Relaxed structures from a DFT study of CHCCHCHCHC adsorbed on Si-terminated IrSi(011) (axes b < a < c)

They can include metastable forms and reference structures, such as a clean host or a free molecule. Learned potentials proposed many of the starting structures, and made any amorphous part.

A slab (C6H4Ir48Si48), relaxed in rev-vdW-DF2 with the first 48 atoms held:
106
Lattice="13.176 0 0 -5.5698 11.9409 0 0 0 25" pbc="T T F"
Si 6.923 2.416 6
Si -0.296 2.818 6
Si 2.237 5.401 6
Si 8.194 5.803 6
Si -2.449 8.386 6
Si 3.507 8.788 6
Si 6.04 11.371 6
Si -1.179 11.774 6
Ir 0.398 0.6 6.788
Ir 4.62 2.107 6.788
Ir 8.888 3.585 6.788
Ir -0.066 5.092 6.788
Ir 4.201 6.571 6.788
Ir 8.423 8.078 6.788
Ir -0.485 9.556 6.788
Ir 3.737 11.063 6.788
Ir 6.696 0.194 7.05
Ir 10.963 1.672 7.05
Ir 2.009 3.179 7.05
Ir 6.277 4.657 7.05
Ir -2.677 6.164 7.05
Ir 1.59 7.643 7.05
Ir 5.812 9.15 7.05
Ir -3.096 10.628 7.05
Si 2.703 0.961 7.837
Si 8.66 1.364 7.837
Si 11.193 3.947 7.837
Si 3.973 4.349 7.837
Si 6.506 6.932 7.837
Si -0.713 7.334 7.837
Si 1.82 9.917 7.837
Si 7.777 10.319 7.837
Si 12.434 0.724 8.916
Si 5.215 1.126 8.916
Si 7.747 3.709 8.916
Si 0.528 4.111 8.916
Si 3.061 6.694 8.916
Si 9.018 7.096 8.916
Si -1.625 9.68 8.916
Si 4.331 10.082 8.916
Ir 10.131 0.415 9.704
Ir 1.222 1.894 9.704
Ir 5.444 3.401 9.704
Ir 9.712 4.879 9.704
Ir 0.758 6.386 9.704
Ir 5.025 7.864 9.704
Ir -3.929 9.371 9.704
Ir 0.339 10.849 9.704
Ir 7.517 1.497 9.899
Ir -1.372 2.967 9.915
Ir 2.838 4.497 9.898
Ir 7.108 5.949 9.897
Ir -1.855 7.477 9.905
Ir 2.416 8.933 9.911
Ir 6.65 10.484 9.947
Ir -2.251 11.931 9.952
Si 3.537 2.282 10.703
Si 9.501 2.64 10.716
Si -1.182 5.254 10.71
Si 4.814 5.628 10.721
Si 7.316 8.236 10.698
Si 0.117 8.615 10.743
Si 2.62 11.213 10.719
Si -4.504 11.585 10.786
Si 1.396 5.445 11.845
Si 0.11 2.007 11.924
Si 6.081 2.44 11.864
Si 8.562 5.042 11.858
Si 3.843 8.039 11.875
Si -3.262 8.46 11.884
Si -0.87 11.009 11.894
Si 5.164 11.362 11.855
Ir 2.131 3.227 12.429
Ir 6.817 0.204 12.524
Ir 10.94 1.774 12.54
Ir 6.243 4.774 12.523
Ir -2.563 6.201 12.539
Ir 5.89 9.12 12.522
Ir 1.55 7.765 12.584
Ir 4.186 1.242 12.735
Ir -0.532 4.255 12.741
Ir 7.955 7.214 12.723
Ir -3.204 10.746 12.744
Ir 7.388 11.688 12.75
Ir 8.331 2.811 12.764
Ir 3.623 5.797 12.761
Ir -1.041 8.8 12.812
Ir 3.266 10.229 12.778
Si 9.056 0.579 13.401
Si 10.317 3.973 13.376
Si -0.321 6.529 13.407
Si 5.61 6.937 13.398
Si 8.11 9.434 13.396
Si 0.933 9.965 13.421
Si 4.35 3.63 13.531
Si 2.124 1.618 14.053
C 1.174 0.081 14.226
C 4.627 2.251 14.763
C 3.532 1.475 15.24
H 5.638 2.093 15.165
C -4.142 11.267 15.415
H -4.84 10.447 15.665
C 3.514 0.466 16.224
C -3.087 11.469 16.333
H 4.354 0.385 16.925
H -3.032 10.757 17.159

A slab (C6H4Ir48Si48), relaxed in rev-vdW-DF2 with the first 48 atoms held:
106
Lattice="13.176 0 0 -5.5698 11.9409 0 0 0 25" pbc="T T F"
Si 6.923 2.416 6
Si -0.296 2.818 6
Si 2.237 5.401 6
Si 8.194 5.803 6
Si -2.449 8.386 6
Si 3.507 8.788 6
Si 6.04 11.371 6
Si -1.179 11.774 6
Ir 0.398 0.6 6.788
Ir 4.62 2.107 6.788
Ir 8.888 3.585 6.788
Ir -0.066 5.092 6.788
Ir 4.201 6.571 6.788
Ir 8.423 8.078 6.788
Ir -0.485 9.556 6.788
Ir 3.737 11.063 6.788
Ir 6.696 0.194 7.05
Ir 10.963 1.672 7.05
Ir 2.009 3.179 7.05
Ir 6.277 4.657 7.05
Ir -2.677 6.164 7.05
Ir 1.59 7.643 7.05
Ir 5.812 9.15 7.05
Ir -3.096 10.628 7.05
Si 2.703 0.961 7.837
Si 8.66 1.364 7.837
Si 11.193 3.947 7.837
Si 3.973 4.349 7.837
Si 6.506 6.932 7.837
Si -0.713 7.334 7.837
Si 1.82 9.917 7.837
Si 7.777 10.319 7.837
Si 12.434 0.724 8.916
Si 5.215 1.126 8.916
Si 7.747 3.709 8.916
Si 0.528 4.111 8.916
Si 3.061 6.694 8.916
Si 9.018 7.096 8.916
Si -1.625 9.68 8.916
Si 4.331 10.082 8.916
Ir 10.131 0.415 9.704
Ir 1.222 1.894 9.704
Ir 5.444 3.401 9.704
Ir 9.712 4.879 9.704
Ir 0.758 6.386 9.704
Ir 5.025 7.864 9.704
Ir -3.929 9.371 9.704
Ir 0.339 10.849 9.704
Ir -1.363 2.978 9.903
Ir 2.828 4.47 9.912
Ir 7.107 5.951 9.898
Ir -1.858 7.465 9.893
Ir 2.445 8.966 9.945
Ir 6.629 10.458 9.915
Ir -2.257 11.926 9.906
Ir 7.524 1.527 10.025
Si 3.508 2.253 10.748
Si 9.543 2.676 10.7
Si -1.179 5.251 10.714
Si 4.807 5.623 10.713
Si 7.303 8.234 10.712
Si 0.123 8.616 10.68
Si -4.556 11.597 10.71
Si 2.611 11.255 10.765
Si 0.102 2.062 11.85
Si 6.074 2.37 11.897
Si 8.559 5.048 11.853
Si 1.41 5.361 11.871
Si 3.867 7.976 11.854
Si -3.315 8.39 11.855
Si -0.797 11.061 11.876
Si 5.134 11.396 11.925
Ir 10.958 1.8 12.46
Ir 6.224 4.761 12.515
Ir -2.566 6.177 12.506
Ir 1.525 7.671 12.488
Ir 5.899 9.166 12.538
Ir -3.123 10.734 12.544
Ir 2.133 3.18 12.597
Ir 8.275 2.804 12.7
Ir -1.083 8.746 12.707
Ir 3.208 10.137 12.732
Ir 7.437 11.753 12.742
Ir 6.819 0.144 12.755
Ir 4.159 1.274 12.818
Ir -0.529 4.232 12.75
Ir 3.638 5.777 12.77
Ir 7.941 7.236 12.759
Si 0.875 9.801 13.319
Si 1.798 0.963 13.418
Si 4.383 3.56 13.432
Si -0.336 6.508 13.39
Si 5.616 6.949 13.402
Si 8.155 9.524 13.38
Si 10.378 3.99 13.515
Si 9.501 1.12 14.079
C 2.894 11.575 14.157
C 8.964 3.706 14.703
C 1.752 11.618 15.039
C 8.608 2.391 15.09
H 8.388 4.565 15.071
H 1.323 10.647 15.366
C 6.93 0.776 15.899
C 7.494 2.026 15.918
H 6.075 0.581 16.552
H 7.042 2.792 16.557

A slab (C6H4Ir48Si48), relaxed in rev-vdW-DF2 with the first 48 atoms held:
106
Lattice="13.176 0 0 -5.5698 11.9409 0 0 0 25" pbc="T T F"
Si 6.923 2.416 6
Si -0.296 2.818 6
Si 2.237 5.401 6
Si 8.194 5.803 6
Si -2.449 8.386 6
Si 3.507 8.788 6
Si 6.04 11.371 6
Si -1.179 11.774 6
Ir 0.398 0.6 6.788
Ir 4.62 2.107 6.788
Ir 8.888 3.585 6.788
Ir -0.066 5.092 6.788
Ir 4.201 6.571 6.788
Ir 8.423 8.078 6.788
Ir -0.485 9.556 6.788
Ir 3.737 11.063 6.788
Ir 6.696 0.194 7.05
Ir 10.963 1.672 7.05
Ir 2.009 3.179 7.05
Ir 6.277 4.657 7.05
Ir -2.677 6.164 7.05
Ir 1.59 7.643 7.05
Ir 5.812 9.15 7.05
Ir -3.096 10.628 7.05
Si 2.703 0.961 7.837
Si 8.66 1.364 7.837
Si 11.193 3.947 7.837
Si 3.973 4.349 7.837
Si 6.506 6.932 7.837
Si -0.713 7.334 7.837
Si 1.82 9.917 7.837
Si 7.777 10.319 7.837
Si 12.434 0.724 8.916
Si 5.215 1.126 8.916
Si 7.747 3.709 8.916
Si 0.528 4.111 8.916
Si 3.061 6.694 8.916
Si 9.018 7.096 8.916
Si -1.625 9.68 8.916
Si 4.331 10.082 8.916
Ir 10.131 0.415 9.704
Ir 1.222 1.894 9.704
Ir 5.444 3.401 9.704
Ir 9.712 4.879 9.704
Ir 0.758 6.386 9.704
Ir 5.025 7.864 9.704
Ir -3.929 9.371 9.704
Ir 0.339 10.849 9.704
Ir 3.32 0 9.947
Ir 7.513 1.497 9.909
Ir 11.789 2.96 9.918
Ir 2.836 4.503 9.934
Ir 7.109 5.949 9.907
Ir -1.854 7.465 9.916
Ir 2.427 8.938 9.914
Ir 6.643 10.455 9.912
Si 3.503 2.302 10.665
Si 9.496 2.636 10.749
Si -1.179 5.242 10.717
Si 4.842 5.624 10.732
Si 7.314 8.23 10.724
Si 0.135 8.603 10.722
Si 2.641 11.224 10.701
Si -4.561 11.596 10.729
Si 6.046 2.477 11.84
Si 5.193 11.387 11.848
Si 0.071 2.038 11.886
Si 8.548 5.022 11.88
Si 1.405 5.402 11.864
Si 3.877 8.04 11.877
Si -3.279 8.38 11.882
Si -0.832 10.974 11.858
Ir 6.75 0.222 12.528
Ir 2.114 3.172 12.496
Ir 5.918 9.174 12.547
Ir -3.153 10.702 12.548
Ir 4.097 1.205 12.643
Ir 10.918 1.76 12.596
Ir 6.251 4.782 12.599
Ir -2.573 6.159 12.555
Ir 1.566 7.743 12.562
Ir 3.634 5.79 12.742
Ir 3.257 10.25 12.742
Ir 8.313 2.795 12.797
Ir -0.54 4.244 12.758
Ir 7.951 7.233 12.762
Ir -1.028 8.766 12.773
Ir 7.427 11.756 12.764
Si 10.302 3.948 13.436
Si -0.311 6.518 13.396
Si 5.607 6.962 13.419
Si 8.172 9.505 13.41
Si 0.953 9.929 13.418
Si 4.384 3.593 13.475
Si 1.788 0.902 13.561
Si 9.203 0.485 13.65
C 7.521 1.149 14.191
C 3.869 2.226 14.632
C 2.351 2.36 14.558
H 1.816 2.904 15.347
C 7.084 1.561 15.445
C 4.5 1.592 15.748
C 5.828 1.469 16.113
H 7.906 1.829 16.125
H 3.788 1.27 16.522
H 5.958 1.274 17.185

A slab (C6H4Ir48Si48), relaxed in rev-vdW-DF2 with the first 48 atoms held:
106
Lattice="13.176 0 0 -5.5698 11.9409 0 0 0 25" pbc="T T F"
Si 6.923 2.416 6
Si -0.296 2.818 6
Si 2.237 5.401 6
Si 8.194 5.803 6
Si -2.449 8.386 6
Si 3.507 8.788 6
Si 6.04 11.371 6
Si -1.179 11.774 6
Ir 0.398 0.6 6.788
Ir 4.62 2.107 6.788
Ir 8.888 3.585 6.788
Ir -0.066 5.092 6.788
Ir 4.201 6.571 6.788
Ir 8.423 8.078 6.788
Ir -0.485 9.556 6.788
Ir 3.737 11.063 6.788
Ir 6.696 0.194 7.05
Ir 10.963 1.672 7.05
Ir 2.009 3.179 7.05
Ir 6.277 4.657 7.05
Ir -2.677 6.164 7.05
Ir 1.59 7.643 7.05
Ir 5.812 9.15 7.05
Ir -3.096 10.628 7.05
Si 2.703 0.961 7.837
Si 8.66 1.364 7.837
Si 11.193 3.947 7.837
Si 3.973 4.349 7.837
Si 6.506 6.932 7.837
Si -0.713 7.334 7.837
Si 1.82 9.917 7.837
Si 7.777 10.319 7.837
Si 12.434 0.724 8.916
Si 5.215 1.126 8.916
Si 7.747 3.709 8.916
Si 0.528 4.111 8.916
Si 3.061 6.694 8.916
Si 9.018 7.096 8.916
Si -1.625 9.68 8.916
Si 4.331 10.082 8.916
Ir 10.131 0.415 9.704
Ir 1.222 1.894 9.704
Ir 5.444 3.401 9.704
Ir 9.712 4.879 9.704
Ir 0.758 6.386 9.704
Ir 5.025 7.864 9.704
Ir -3.929 9.371 9.704
Ir 0.339 10.849 9.704
Ir 7.516 1.493 9.913
Ir -1.371 2.971 9.9
Ir 7.128 5.964 9.872
Ir -1.856 7.465 9.909
Ir 2.426 8.938 9.901
Ir 6.637 10.446 9.916
Ir -2.257 11.935 9.91
Ir 2.837 4.488 9.997
Si 4.836 5.661 10.65
Si 9.505 2.644 10.7
Si -1.183 5.242 10.728
Si 7.309 8.228 10.741
Si 0.121 8.626 10.72
Si 2.622 11.213 10.729
Si -4.541 11.597 10.706
Si 3.496 2.261 10.791
Si 1.359 5.392 11.845
Si 0.133 2.061 11.888
Si 6.073 2.421 11.902
Si 8.579 5.056 11.851
Si 3.898 8.009 11.884
Si -3.26 8.403 11.879
Si -0.81 11.088 11.893
Si 5.214 11.344 11.87
Ir 6.244 4.756 12.369
Ir 10.958 1.772 12.506
Ir 1.551 7.759 12.526
Ir 6.834 0.229 12.579
Ir 3.572 5.734 12.646
Ir -2.546 6.19 12.567
Ir 5.934 9.117 12.581
Ir -3.111 10.743 12.551
Ir 8.347 2.807 12.741
Ir 2.104 3.208 12.696
Ir 7.436 11.733 12.714
Ir 4.174 1.347 12.838
Ir -0.532 4.259 12.786
Ir 7.992 7.223 12.771
Ir -1.03 8.809 12.773
Ir 3.286 10.216 12.774
Si 9.09 0.573 13.392
Si 10.309 3.963 13.392
Si -0.31 6.557 13.415
Si 8.182 9.514 13.409
Si 0.948 9.955 13.391
Si 5.716 6.828 13.51
Si 1.777 0.858 13.563
Si 4.452 3.68 13.677
C 1.938 2.328 14.591
C 4.34 6.321 14.652
C 3.91 4.991 14.998
H 3.802 7.134 15.16
C 1.965 2.633 15.92
C 2.976 4.927 16.084
C 2.218 3.883 16.544
H 1.647 1.827 16.595
H 2.921 5.846 16.679
H 1.752 4.023 17.525

A slab (C6H4Ir48Si48), relaxed in rev-vdW-DF2 with the first 48 atoms held:
106
Lattice="13.176 0 0 -5.5698 11.9409 0 0 0 25" pbc="T T F"
Si 6.923 2.416 6
Si -0.296 2.818 6
Si 2.237 5.401 6
Si 8.194 5.803 6
Si -2.449 8.386 6
Si 3.507 8.788 6
Si 6.04 11.371 6
Si -1.179 11.774 6
Ir 0.398 0.6 6.788
Ir 4.62 2.107 6.788
Ir 8.888 3.585 6.788
Ir -0.066 5.092 6.788
Ir 4.201 6.571 6.788
Ir 8.423 8.078 6.788
Ir -0.485 9.556 6.788
Ir 3.737 11.063 6.788
Ir 6.696 0.194 7.05
Ir 10.963 1.672 7.05
Ir 2.009 3.179 7.05
Ir 6.277 4.657 7.05
Ir -2.677 6.164 7.05
Ir 1.59 7.643 7.05
Ir 5.812 9.15 7.05
Ir -3.096 10.628 7.05
Si 2.703 0.961 7.837
Si 8.66 1.364 7.837
Si 11.193 3.947 7.837
Si 3.973 4.349 7.837
Si 6.506 6.932 7.837
Si -0.713 7.334 7.837
Si 1.82 9.917 7.837
Si 7.777 10.319 7.837
Si 12.434 0.724 8.916
Si 5.215 1.126 8.916
Si 7.747 3.709 8.916
Si 0.528 4.111 8.916
Si 3.061 6.694 8.916
Si 9.018 7.096 8.916
Si -1.625 9.68 8.916
Si 4.331 10.082 8.916
Ir 10.131 0.415 9.704
Ir 1.222 1.894 9.704
Ir 5.444 3.401 9.704
Ir 9.712 4.879 9.704
Ir 0.758 6.386 9.704
Ir 5.025 7.864 9.704
Ir -3.929 9.371 9.704
Ir 0.339 10.849 9.704
Ir -1.359 2.983 9.865
Ir 2.831 4.479 9.911
Ir 7.112 5.954 9.902
Ir -1.852 7.462 9.92
Ir 2.431 8.954 9.909
Ir 6.634 10.447 9.918
Ir -2.255 11.928 9.904
Ir 7.527 1.496 9.981
Si 9.516 2.678 10.641
Si 3.506 2.256 10.732
Si -1.182 5.242 10.742
Si 4.808 5.646 10.717
Si 7.299 8.232 10.732
Si 0.142 8.615 10.696
Si -4.55 11.598 10.705
Si 2.631 11.195 10.828
Si 0.113 2.078 11.849
Si 6.059 2.403 11.844
Si 8.582 5.037 11.885
Si 1.426 5.408 11.873
Si 3.877 8.145 11.899
Si -3.295 8.362 11.865
Si -0.756 11.023 11.895
Si 5.202 11.389 11.895
Ir 10.96 1.8 12.345
Ir 6.241 4.776 12.526
Ir 1.589 7.767 12.514
Ir -3.096 10.726 12.522
Ir 6.825 0.198 12.645
Ir 8.267 2.758 12.642
Ir 2.151 3.205 12.579
Ir -2.562 6.136 12.583
Ir 5.928 9.206 12.613
Ir -1.073 8.726 12.715
Ir 7.472 11.767 12.748
Ir 4.172 1.273 12.791
Ir -0.496 4.243 12.777
Ir 3.654 5.829 12.761
Ir 7.958 7.245 12.778
Ir 3.312 10.396 13.016
Si 1.834 0.98 13.394
Si 4.385 3.58 13.407
Si -0.302 6.523 13.413
Si 5.62 6.977 13.39
Si 8.203 9.535 13.404
Si 10.391 3.859 13.518
Si 0.849 9.767 13.51
Si 9.264 0.756 13.67
C 1.641 11.077 14.436
C 9.026 3.306 14.665
C 8.766 1.942 15.075
H 8.46 4.084 15.197
C 1.797 11.22 15.838
C 8.025 1.667 16.226
H 1.591 10.302 16.401
C 7.569 0.41 16.624
H 7.872 2.498 16.925
H 7.312 0.295 17.682
